Relaxed structures from a DFT study of interstitial Cu at the Lomer edge dislocation in Si (Fd-3m)

They can include metastable forms and reference structures, such as a clean host or a free molecule. Learned potentials proposed many of the starting structures, and made any amorphous part.

The defect in the dipole's cell (CuSi560, charge -3), relaxed in r2SCAN:
561
Lattice="19.118 -19.3038 -1.9265 19.1181 19.3038 1.9234 0 0 15.3992" pbc="T T T"
Si 19.196 -17.249 -0.002
Si 21.216 -15.868 -0.003
Si 17.385 -15.844 -0.002
Si 15.894 -11.679 -0.001
Si 19.632 -11.74 -0.002
Si 23.477 -11.737 -0.003
Si 12.121 -11.557 -0.002
Si 25.457 -10.372 -0.002
Si 14.048 -10.294 -0.002
Si 17.786 -10.318 -0.002
Si 21.56 -10.349 -0.003
Si 8.279 -6.47 -0.001
Si 12.127 -6.466 -0.002
Si 15.844 -6.3 -0.003
Si 19.552 -6.193 -0.003
Si 23.407 -6.174 -0.001
Si 27.354 -6.05 0.002
Si 31.266 -6.038 0
Si 10.202 -5.237 -0.002
Si 6.494 -5.021 -0.001
Si 13.912 -5.015 -0.003
Si 17.604 -4.81 -0.003
Si 21.419 -4.803 -0.005
Si 25.306 -4.759 0.004
Si 33.327 -4.738 -0.001
Si 29.311 -4.58 0.001
Si 9.017 -1.241 -0.003
Si 11.402 -1.236 -0.001
Si 5.415 -0.764 -0.001
Si 15.001 -0.756 -0.004
Si 1.539 -0.708 0
Si 18.84 -0.71 -0.006
Si 22.733 -0.696 0.012
Si 35.897 -0.666 -0.002
Si 26.67 -0.578 0.011
Si 31.948 -0.545 -0.001
Si 18.846 -18.594 1.923
Si 17.578 -14.486 1.923
Si 21.398 -14.497 1.922
Si 19.532 -13.109 1.922
Si 23.402 -13.139 1.922
Si 15.823 -12.993 1.924
Si 10.195 -9.01 1.924
Si 14.056 -9.006 1.923
Si 17.793 -8.979 1.923
Si 21.563 -8.959 1.923
Si 25.456 -8.939 1.924
Si 29.31 -8.931 1.926
Si 8.261 -7.748 1.923
Si 12.13 -7.745 1.923
Si 15.902 -7.617 1.922
Si 19.643 -7.562 1.922
Si 23.483 -7.574 1.924
Si 27.384 -7.491 1.927
Si 10.207 -3.989 1.923
Si 6.592 -3.718 1.923
Si 13.827 -3.71 1.922
Si 17.417 -3.454 1.922
Si 21.229 -3.442 1.924
Si 25.174 -3.37 1.933
Si 33.453 -3.339 1.924
Si 29.305 -3.123 1.93
Si 8.517 -2.475 1.922
Si 11.897 -2.474 1.923
Si 4.99 -2.098 1.924
Si 15.432 -2.091 1.92
Si 23.086 -2.05 1.942
Si 19.229 -2.047 1.918
Si 35.562 -2.02 1.923
Si 27.065 -1.917 1.934
Si 31.555 -1.897 1.925
Si 7.949 1.896 1.923
Si 12.458 1.899 1.923
Si 3.941 2.022 1.924
Si 16.443 2.032 1.92
Si 20.281 2.068 1.932
Si 24.078 2.082 1.921
Si 34.514 2.1 1.922
Si 27.607 2.468 1.924
Si 30.99 2.478 1.924
Si 10.206 3.111 1.923
Si 6.051 3.34 1.923
Si 14.349 3.352 1.924
Si 18.277 3.455 1.924
Si 22.1 3.458 1.923
Si 25.678 3.705 1.926
Si 32.913 3.721 1.923
Si 29.295 3.987 1.923
Si 8.261 7.481 1.924
Si 12.124 7.486 1.926
Si 16.015 7.586 1.931
Si 19.858 7.571 1.926
Si 23.597 7.619 1.923
Si 27.371 7.744 1.923
Si 10.196 8.927 1.926
Si 14.045 8.945 1.929
Si 17.938 8.966 1.926
Si 21.71 8.985 1.924
Si 25.444 9.006 1.922
Si 29.306 9.01 1.922
Si 23.682 12.997 1.922
Si 16.101 13.141 1.926
Si 19.971 13.111 1.924
Si 18.106 14.499 1.924
Si 21.926 14.488 1.923
Si 19.197 -17.249 3.848
Si 21.216 -15.868 3.847
Si 17.386 -15.843 3.848
Si 15.895 -11.679 3.848
Si 19.633 -11.74 3.847
Si 23.478 -11.737 3.847
Si 12.124 -11.556 3.849
Si 21.561 -10.35 3.847
Si 25.459 -10.374 3.847
Si 14.05 -10.292 3.848
Si 17.787 -10.318 3.848
Si 8.278 -6.471 3.849
Si 12.127 -6.467 3.848
Si 15.843 -6.302 3.848
Si 19.55 -6.197 3.848
Si 10.201 -5.237 3.848
Si 6.494 -5.021 3.848
Si 13.912 -5.016 3.848
Si 17.602 -4.811 3.847
Si 21.415 -4.808 3.848
Si 33.325 -4.737 3.849
Si 9.017 -1.242 3.847
Si 11.402 -1.237 3.848
Si 5.416 -0.764 3.849
Si 15.001 -0.76 3.846
Si 1.54 -0.708 3.85
Si 18.856 -0.712 3.844
Si 35.898 -0.666 3.848
Si 26.647 -0.559 3.848
Si 31.95 -0.545 3.849
Si 7.554 0.545 3.848
Si 12.864 0.552 3.848
Si 3.606 0.668 3.849
Si 16.803 0.683 3.844
Si 20.663 0.711 3.846
Si 24.514 0.756 3.846
Si 34.088 0.766 3.847
Si 28.106 1.232 3.849
Si 30.49 1.243 3.849
Si 10.2 4.574 3.848
Si 6.178 4.739 3.848
Si 14.214 4.746 3.848
Si 18.092 4.815 3.85
Si 21.906 4.814 3.848
Si 25.592 5.015 3.848
Si 33.011 5.024 3.848
Si 29.302 5.236 3.848
Si 8.241 6.035 3.849
Si 12.16 6.041 3.849
Si 19.959 6.2 3.848
Si 23.664 6.304 3.848
Si 27.377 6.466 3.848
Si 31.224 6.471 3.847
Si 21.717 10.323 3.848
Si 25.453 10.293 3.847
Si 19.87 11.744 3.849
Si 23.609 11.682 3.847
Si 22.118 15.846 3.848
Si 18.288 15.871 3.849
Si 20.307 17.251 3.848
Si 23.407 -6.177 3.85
Si 27.353 -6.053 3.854
Si 31.265 -6.038 3.851
Si 25.305 -4.759 3.855
Si 29.31 -4.583 3.852
Si 22.712 -0.684 3.852
Si 16.1 6.179 3.851
Si 14.044 10.376 3.852
Si 17.942 10.355 3.851
Si 16.025 11.74 3.851
Si 12.124 11.823 3.852
Si 18.846 -18.594 5.773
Si 17.578 -14.486 5.773
Si 21.398 -14.497 5.772
Si 19.532 -13.109 5.772
Si 23.403 -13.14 5.771
Si 15.823 -12.993 5.774
Si 10.195 -9.01 5.774
Si 14.056 -9.006 5.774
Si 17.792 -8.981 5.773
Si 21.563 -8.961 5.772
Si 25.457 -8.941 5.772
Si 29.313 -8.935 5.772
Si 8.261 -7.748 5.774
Si 12.13 -7.744 5.773
Si 15.902 -7.618 5.773
Si 19.642 -7.565 5.773
Si 23.484 -7.578 5.773
Si 27.388 -7.497 5.773
Si 10.206 -3.99 5.773
Si 6.591 -3.718 5.773
Si 13.825 -3.712 5.773
Si 17.413 -3.455 5.772
Si 21.226 -3.44 5.773
Si 25.162 -3.357 5.774
Si 33.453 -3.339 5.774
Si 29.299 -3.117 5.774
Si 8.516 -2.475 5.772
Si 11.896 -2.474 5.773
Si 4.99 -2.098 5.774
Si 15.429 -2.093 5.772
Si 19.225 -2.05 5.773
Si 23.07 -2.032 5.774
Si 35.562 -2.02 5.773
Si 27.052 -1.904 5.774
Si 31.554 -1.896 5.773
Si 7.95 1.896 5.773
Si 12.459 1.898 5.773
Si 3.942 2.022 5.774
Si 16.446 2.028 5.772
Si 20.289 2.051 5.772
Si 24.077 2.088 5.773
Si 34.515 2.1 5.772
Si 27.608 2.471 5.773
Si 30.99 2.477 5.774
Si 10.208 3.111 5.773
Si 6.051 3.34 5.772
Si 14.351 3.349 5.773
Si 18.286 3.444 5.772
Si 22.098 3.457 5.773
Si 25.68 3.709 5.773
Si 32.914 3.721 5.773
Si 29.297 3.988 5.773
Si 8.263 7.48 5.773
Si 12.127 7.483 5.773
Si 16.021 7.579 5.773
Si 19.863 7.568 5.773
Si 23.602 7.62 5.773
Si 27.373 7.744 5.773
Si 10.2 8.923 5.774
Si 14.05 8.94 5.773
Si 17.942 8.963 5.773
Si 21.713 8.985 5.773
Si 25.448 9.008 5.773
Si 29.307 9.011 5.772
Si 23.682 12.997 5.772
Si 16.1 13.143 5.775
Si 19.971 13.113 5.774
Si 18.105 14.5 5.774
Si 21.926 14.489 5.773
Si 19.196 -17.249 7.698
Si 21.216 -15.868 7.697
Si 17.385 -15.843 7.698
Si 15.895 -11.679 7.699
Si 19.632 -11.74 7.698
Si 23.477 -11.738 7.696
Si 12.122 -11.557 7.7
Si 21.56 -10.351 7.697
Si 25.458 -10.374 7.697
Si 14.048 -10.293 7.699
Si 17.786 -10.318 7.699
Si 8.278 -6.47 7.699
Si 12.127 -6.467 7.699
Si 15.843 -6.302 7.699
Si 19.55 -6.197 7.697
Si 23.407 -6.177 7.695
Si 27.354 -6.053 7.692
Si 31.266 -6.04 7.695
Si 10.202 -5.237 7.698
Si 6.494 -5.021 7.698
Si 13.912 -5.016 7.699
Si 17.602 -4.811 7.699
Si 21.415 -4.808 7.698
Si 25.304 -4.759 7.693
Si 33.326 -4.739 7.697
Si 29.311 -4.584 7.694
Si 9.017 -1.242 7.697
Si 11.402 -1.237 7.698
Si 5.416 -0.764 7.699
Si 15 -0.76 7.698
Si 1.54 -0.708 7.7
Si 18.855 -0.711 7.701
Si 22.71 -0.683 7.695
Si 35.898 -0.666 7.697
Si 26.647 -0.558 7.699
Si 31.95 -0.544 7.698
Si 7.554 0.545 7.698
Si 12.863 0.552 7.698
Si 3.606 0.668 7.698
Si 16.802 0.684 7.699
Si 20.661 0.713 7.698
Si 24.513 0.756 7.701
Si 34.088 0.766 7.697
Si 28.105 1.233 7.697
Si 30.489 1.243 7.699
Si 10.2 4.574 7.697
Si 6.178 4.739 7.698
Si 14.213 4.746 7.697
Si 18.091 4.816 7.694
Si 21.906 4.815 7.697
Si 25.592 5.015 7.697
Si 33.011 5.025 7.697
Si 29.302 5.236 7.698
Si 8.241 6.035 7.697
Si 12.16 6.04 7.697
Si 16.1 6.18 7.695
Si 19.958 6.2 7.697
Si 23.663 6.304 7.697
Si 27.377 6.466 7.698
Si 31.224 6.471 7.697
Si 21.717 10.323 7.697
Si 25.453 10.293 7.698
Si 14.045 10.374 7.696
Si 17.942 10.355 7.697
Si 16.025 11.74 7.698
Si 19.87 11.744 7.698
Si 23.609 11.683 7.697
Si 12.127 11.819 7.698
Si 22.118 15.846 7.698
Si 18.287 15.871 7.699
Si 20.307 17.251 7.698
Si 18.845 -18.594 9.623
Si 17.576 -14.486 9.623
Si 21.396 -14.497 9.622
Si 19.531 -13.109 9.622
Si 23.401 -13.139 9.621
Si 15.821 -12.994 9.624
Si 10.195 -9.01 9.624
Si 14.056 -9.006 9.624
Si 17.793 -8.98 9.624
Si 21.563 -8.959 9.622
Si 25.455 -8.939 9.621
Si 29.311 -8.933 9.62
Si 8.261 -7.747 9.624
Si 12.13 -7.745 9.624
Si 15.902 -7.617 9.624
Si 19.643 -7.562 9.624
Si 23.483 -7.574 9.622
Si 27.384 -7.491 9.62
Si 10.207 -3.989 9.623
Si 6.591 -3.718 9.623
Si 13.827 -3.71 9.624
Si 17.416 -3.453 9.624
Si 21.227 -3.442 9.622
Si 25.173 -3.369 9.615
Si 33.454 -3.34 9.623
Si 29.305 -3.124 9.617
Si 8.516 -2.475 9.623
Si 11.897 -2.474 9.623
Si 4.99 -2.098 9.624
Si 15.431 -2.091 9.625
Si 19.227 -2.047 9.628
Si 23.083 -2.048 9.606
Si 35.562 -2.02 9.622
Si 27.065 -1.916 9.613
Si 31.555 -1.897 9.622
Si 7.949 1.896 9.623
Si 12.457 1.9 9.622
Si 3.941 2.022 9.623
Si 16.442 2.033 9.623
Si 20.28 2.07 9.612
Si 24.077 2.083 9.626
Si 34.513 2.1 9.622
Si 27.607 2.468 9.622
Si 30.99 2.478 9.623
Si 10.206 3.111 9.622
Si 6.051 3.34 9.622
Si 14.348 3.352 9.622
Si 18.275 3.457 9.62
Si 22.099 3.459 9.623
Si 25.678 3.705 9.62
Si 32.914 3.722 9.622
Si 29.295 3.987 9.623
Si 8.262 7.48 9.623
Si 12.125 7.484 9.622
Si 16.015 7.585 9.616
Si 19.858 7.571 9.619
Si 23.597 7.62 9.622
Si 27.371 7.745 9.622
Si 10.198 8.923 9.622
Si 14.045 8.944 9.619
Si 17.938 8.966 9.62
Si 21.71 8.986 9.621
Si 25.445 9.007 9.623
Si 29.306 9.01 9.623
Si 23.682 12.997 9.622
Si 16.101 13.141 9.623
Si 19.971 13.111 9.623
Si 18.106 14.499 9.623
Si 21.926 14.488 9.623
Si 19.193 -17.249 11.548
Si 21.213 -15.868 11.546
Si 17.381 -15.844 11.547
Si 15.894 -11.679 11.548
Si 19.632 -11.74 11.547
Si 23.476 -11.737 11.546
Si 12.122 -11.557 11.549
Si 25.457 -10.372 11.546
Si 14.048 -10.293 11.548
Si 17.786 -10.318 11.548
Si 21.56 -10.349 11.547
Si 8.279 -6.47 11.549
Si 12.127 -6.466 11.548
Si 15.844 -6.3 11.549
Si 19.552 -6.193 11.549
Si 23.406 -6.174 11.546
Si 27.354 -6.05 11.544
Si 31.267 -6.039 11.547
Si 10.202 -5.237 11.548
Si 6.494 -5.021 11.548
Si 13.912 -5.015 11.549
Si 17.604 -4.81 11.548
Si 25.305 -4.758 11.544
Si 33.327 -4.738 11.548
Si 29.311 -4.581 11.546
Si 9.017 -1.241 11.548
Si 11.402 -1.236 11.548
Si 5.415 -0.764 11.549
Si 15 -0.756 11.549
Si 1.539 -0.708 11.549
Si 22.733 -0.695 11.538
Si 35.897 -0.666 11.547
Si 26.67 -0.577 11.537
Si 31.949 -0.546 11.547
Si 7.553 0.544 11.548
Si 12.862 0.554 11.548
Si 3.605 0.668 11.548
Si 20.623 0.73 11.53
Si 24.561 0.73 11.529
Si 34.086 0.765 11.546
Si 28.107 1.23 11.545
Si 30.491 1.244 11.548
Si 10.197 4.574 11.547
Si 6.176 4.739 11.547
Si 14.204 4.75 11.545
Si 18.066 4.845 11.526
Si 21.888 4.817 11.541
Si 25.582 5.019 11.538
Si 33.008 5.024 11.547
Si 29.296 5.234 11.548
Si 8.239 6.035 11.547
Si 12.154 6.043 11.546
Si 16.082 6.194 11.54
Si 19.95 6.206 11.543
Si 23.651 6.304 11.548
Si 27.372 6.466 11.548
Si 31.22 6.469 11.548
Si 21.716 10.322 11.547
Si 25.453 10.294 11.547
Si 14.046 10.373 11.547
Si 17.942 10.353 11.548
Si 16.026 11.739 11.548
Si 19.87 11.743 11.548
Si 23.608 11.682 11.547
Si 12.125 11.821 11.547
Si 22.118 15.845 11.548
Si 18.287 15.87 11.549
Si 20.307 17.251 11.548
Si 21.418 -4.803 11.551
Si 18.839 -0.71 11.553
Si 16.799 0.692 11.552
Si 18.845 -18.594 13.472
Si 17.576 -14.486 13.472
Si 21.396 -14.497 13.472
Si 19.531 -13.109 13.472
Si 23.401 -13.139 13.471
Si 15.821 -12.994 13.473
Si 10.195 -9.01 13.473
Si 14.056 -9.006 13.473
Si 17.793 -8.98 13.473
Si 21.563 -8.958 13.472
Si 25.455 -8.938 13.472
Si 29.31 -8.931 13.473
Si 8.261 -7.747 13.473
Si 12.13 -7.745 13.473
Si 15.902 -7.618 13.473
Si 19.643 -7.562 13.473
Si 23.482 -7.572 13.472
Si 27.382 -7.488 13.473
Si 10.209 -3.988 13.473
Si 6.592 -3.718 13.473
Si 13.829 -3.708 13.473
Si 17.422 -3.451 13.472
Si 21.236 -3.431 13.473
Si 25.181 -3.377 13.474
Si 33.454 -3.34 13.473
Si 29.305 -3.121 13.473
Si 8.517 -2.476 13.472
Si 11.899 -2.473 13.473
Si 4.99 -2.098 13.474
Si 15.436 -2.09 13.472
Si 19.234 -2.041 13.473
Si 23.1 -2.04 13.474
Si 35.562 -2.021 13.472
Si 27.063 -1.913 13.473
Si 31.555 -1.897 13.473
Cu 22.105 0.82 13.47
Si 7.946 1.896 13.473
Si 12.447 1.9 13.473
Si 3.939 2.022 13.473
Si 16.407 2.035 13.472
Si 20.138 2.133 13.473
Si 24.13 2.052 13.474
Si 34.508 2.1 13.472
Si 27.591 2.457 13.473
Si 30.982 2.481 13.473
Si 10.201 3.111 13.472
Si 6.048 3.34 13.472
Si 14.329 3.359 13.473
Si 18.18 3.525 13.472
Si 22.042 3.473 13.472
Si 25.674 3.73 13.473
Si 32.908 3.723 13.472
Si 29.279 3.983 13.473
Si 8.261 7.481 13.473
Si 12.125 7.484 13.473
Si 16.017 7.583 13.473
Si 19.859 7.568 13.472
Si 23.598 7.62 13.472
Si 27.37 7.744 13.472
Si 10.196 8.925 13.473
Si 14.046 8.943 13.473
Si 17.939 8.964 13.473
Si 21.709 8.985 13.472
Si 25.445 9.007 13.472
Si 29.305 9.01 13.472
Si 23.681 12.997 13.472
Si 16.101 13.141 13.474
Si 19.971 13.111 13.473
Si 18.106 14.499 13.473
Si 21.926 14.488 13.473
Si 7.553 0.544 15.398
Si 12.863 0.554 15.397
Si 3.605 0.668 15.398
Si 16.801 0.691 15.391
Si 20.627 0.728 15.413
Si 24.561 0.729 15.417
Si 34.086 0.765 15.397
Si 28.107 1.23 15.4
Si 30.49 1.245 15.398
Si 10.196 4.574 15.398
Si 6.175 4.739 15.397
Si 14.204 4.75 15.4
Si 18.067 4.845 15.418
Si 21.889 4.816 15.403
Si 25.582 5.019 15.407
Si 33.008 5.024 15.398
Si 29.296 5.234 15.397
Si 8.238 6.036 15.398
Si 12.154 6.044 15.4
Si 16.082 6.194 15.406
Si 19.95 6.205 15.401
Si 23.651 6.304 15.396
Si 27.373 6.466 15.397
Si 31.22 6.469 15.396
Si 21.716 10.322 15.397
Si 25.453 10.294 15.397
Si 14.045 10.374 15.4
Si 17.942 10.353 15.399
Si 16.026 11.739 15.399
Si 19.87 11.743 15.398
Si 23.608 11.682 15.397
Si 12.125 11.822 15.4
Si 22.118 15.845 15.398
Si 18.288 15.87 15.399
Si 20.307 17.251 15.397
